Relaxed crystal structures

La5Bi3Br (P63/mcm), relaxed in r2SCAN:
{"group": "P6_3/mcm", "cell": {"a": 9.832, "c": 6.857}, "sites": [["La", "4d", "1/3", "2/3", 0], ["La", "6g", 0.2739, 0, 0.25], ["Bi", "6g", 0.618, 0, 0.25], ["Br", "2b", 0, 0, 0]]}

Ca3La3AlBi2 (P-62m), relaxed in r2SCAN:
{"group": "P-62m", "cell": {"a": 8.705, "c": 4.713}, "sites": [["La", "3f", 0.246, 0, 0], ["Ca", "3g", 0.5885, 0, 0.5], ["Al", "1b", 0, 0, 0.5], ["Bi", "2c", "1/3", "2/3", 0]]}

Ca3La3CoBi2 (P-62m), relaxed in r2SCAN:
{"group": "P-62m", "cell": {"a": 8.385, "c": 4.6}, "sites": [["La", "3f", 0.2127, 0, 0], ["Ca", "3g", 0.5743, 0, 0.5], ["Co", "1b", 0, 0, 0.5], ["Bi", "2c", "1/3", "2/3", 0]]}

CaLa3Bi2 (Immm), relaxed in r2SCAN:
{"group": "Immm", "cell": {"a": 4.767, "b": 4.783, "c": 18.114}, "sites": [["Ca", "2b", 0, 0.5, 0.5], ["La", "2d", 0.5, 0, 0.5], ["La", "4i", 0, 0, 0.3217], ["Bi", "4i", 0, 0, 0.1351]]}

Ca2La4Bi3 (I4/mmm), relaxed in r2SCAN:
{"group": "I4/mmm", "cell": {"a": 4.747, "c": 54.109}, "sites": [["La", "4c", 0, 0.5, 0], ["Ca", "8g", 0, 0.5, 0.1681], ["Bi", "4e", 0, 0, 0.0472], ["La", "4e", 0, 0, 0.4382], ["La", "4e", 0, 0, 0.1095], ["Bi", "4e", 0, 0, 0.3754], ["Bi", "4e", 0, 0, 0.2887], ["La", "4e", 0, 0, 0.2268]]}
